Relaxed structures from a DFT study of the gas-phase abstraction MoOF4 + SiCl3 → MoOF3 + SiCl3F

They can include metastable forms and fragments. Learned potentials proposed many of the starting structures.

The products' complex (3 Cl, 4 F, 1 Mo, 1 O and 1 Si atoms, doublet), relaxed in ωB97X-D3(BJ):
10
pbc="F F F"
Mo -1.068 -0.789 -1.059
F -0.19 -0.035 0.952
F 0.766 -0.705 -1.456
F -1.49 -1.715 -2.61
F -1.706 -2.125 0.074
O -1.947 0.589 -1.217
Cl 1.08 2.331 -0.188
Si 1.085 0.935 1.239
Cl 2.72 -0.208 1.22
Cl 0.749 1.722 3.047

The reactants' complex (3 Cl, 4 F, 1 Mo, 1 O and 1 Si atoms, doublet), relaxed in ωB97X-D3(BJ):
10
pbc="F F F"
Mo 0.817 -0.946 1.054
F 1.007 0.18 2.492
F 0.131 -1.416 -0.604
F 1.981 0.143 0.14
F -0.825 -1.415 1.735
O 1.75 -2.225 1.447
Cl 0.264 1.144 -2.768
Si -1.395 0.909 -1.626
Cl -0.905 1.389 0.334
Cl -2.825 2.238 -2.202
